Relaxed crystal structures

Hf3Ti2Sn3 (P63/mcm), relaxed in r2SCAN:
{"group": "P6_3/mcm", "cell": {"a": 8.252, "c": 5.533}, "sites": [["Ti", "4d", "1/3", "2/3", 0], ["Hf", "6g", 0.2398, 0, 0.25], ["Sn", "6g", 0.5997, 0, 0.25]]}

Ti6Sn5 (P63/mmc), relaxed in LDA:
{"group": "P6_3/mmc", "cell": {"a": 9.09, "c": 5.593}, "sites": [["Ti", "6h", 0.1561, 0.3122, 0.25], ["Ti", "6g", 0.5, 0, 0], ["Sn", "6h", 0.7962, 0.5924, 0.25], ["Sn", "2c", "1/3", "2/3", 0.25], ["Sn", "2a", 0, 0, 0]]}

Ti4MoSn3 (P-31m), relaxed in r2SCAN:
{"group": "P-31m", "cell": {"a": 8.024, "c": 5.366}, "sites": [["Mo", "2c", "1/3", "2/3", 0], ["Ti", "2d", "1/3", "2/3", 0.5], ["Ti", "6k", 0.2423, 0, 0.2413], ["Sn", "6k", 0.6085, 0, 0.2502]]}

Ti4CrSn3 (P-31m), relaxed in r2SCAN:
{"group": "P-31m", "cell": {"a": 8.001, "c": 5.354}, "sites": [["Cr", "2c", "1/3", "2/3", 0], ["Ti", "2d", "1/3", "2/3", 0.5], ["Ti", "6k", 0.2335, 0, 0.2618], ["Sn", "6k", 0.6049, 0, 0.242]]}

Ti4VSn3 (P-31m), relaxed in r2SCAN:
{"group": "P-31m", "cell": {"a": 7.995, "c": 5.365}, "sites": [["V", "2c", "1/3", "2/3", 0], ["Ti", "2d", "1/3", "2/3", 0.5], ["Ti", "6k", 0.239, 0, 0.2545], ["Sn", "6k", 0.6061, 0, 0.2439]]}

Hf2Ti2MoSn3 (C2/m), relaxed in r2SCAN:
{"group": "C2/m", "cell": {"a": 8.323, "b": 13.874, "c": 5.434, "beta": 90.55}, "sites": [["Mo", "4g", 0, 0.3314, 0], ["Ti", "4h", 0, 0.3299, 0.5], ["Ti", "4i", 0.2562, 0, 0.2345], ["Hf", "8j", 0.8859, 0.116, 0.248], ["Sn", "4i", 0.6008, 0, 0.2539], ["Sn", "8j", 0.7029, 0.303, 0.2475]]}

Hf2Ti2NbSn3 (C2/m), relaxed in LDA:
{"group": "C2/m", "cell": {"a": 8.257, "b": 13.676, "c": 5.42, "beta": 90.34}, "sites": [["Nb", "4g", 0, 0.3316, 0], ["Ti", "4h", 0, 0.3295, 0.5], ["Ti", "4i", 0.2625, 0, 0.2292], ["Hf", "8j", 0.8851, 0.1171, 0.2417], ["Sn", "4i", 0.6036, 0, 0.2637], ["Sn", "8j", 0.7021, 0.3043, 0.2557]]}

Ti5CuSn3 (P63/mcm), relaxed in LDA:
{"group": "P6_3/mcm", "cell": {"a": 8.032, "c": 5.413}, "sites": [["Ti", "4d", "1/3", "2/3", 0], ["Ti", "6g", 0.2662, 0, 0.25], ["Sn", "6g", 0.6161, 0, 0.25], ["Cu", "2b", 0, 0, 0]]}

Hf12Ti9Mo4Sn15 (P-31m), relaxed in LDA:
{"group": "P-31m", "cell": {"a": 8.066, "c": 26.877}, "sites": [["Ti", "2c", "1/3", "2/3", 0], ["Mo", "4h", "1/3", "2/3", 0.0978], ["Ti", "4h", "1/3", "2/3", 0.198], ["Mo", "4h", "1/3", "2/3", 0.2983], ["Ti", "4h", "1/3", "2/3", 0.3979], ["Ti", "2d", "1/3", "2/3", 0.5], ["Ti", "6k", 0.2542, 0, 0.052], ["Hf", "6k", 0.7689, 0, 0.1469], ["Hf", "6k", 0.2377, 0, 0.2494], ["Hf", "6k", 0.7611, 0, 0.3475], ["Hf", "6k", 0.2373, 0, 0.4502], ["Sn", "6k", 0.6137, 0, 0.0478], ["Sn", "6k", 0.4036, 0, 0.1475], ["Sn", "6k", 0.5989, 0, 0.248], ["Sn", "6k", 0.401, 0, 0.3485], ["Sn", "6k", 0.5981, 0, 0.449]]}

Hf12Ti9Mo4Sn15 (P63/mcm), relaxed in LDA:
{"group": "P6_3/mcm", "cell": {"a": 8.067, "c": 26.933}, "sites": [["Ti", "4d", "1/3", "2/3", 0], ["Ti", "8h", "1/3", "2/3", 0.1014], ["Mo", "8h", "1/3", "2/3", 0.2016], ["Hf", "12k", 0.2379, 0, 0.05], ["Hf", "12k", 0.7698, 0, 0.1509], ["Ti", "6g", 0.2675, 0, 0.25], ["Sn", "12k", 0.5984, 0, 0.0508], ["Sn", "12k", 0.4032, 0, 0.152], ["Sn", "6g", 0.6185, 0, 0.25]]}

Ti4NbSn3 (P-31m), relaxed in r2SCAN:
{"group": "P-31m", "cell": {"a": 8.074, "c": 5.466}, "sites": [["Nb", "2c", "1/3", "2/3", 0], ["Ti", "2d", "1/3", "2/3", 0.5], ["Ti", "6k", 0.2494, 0, 0.231], ["Sn", "6k", 0.612, 0, 0.2606]]}
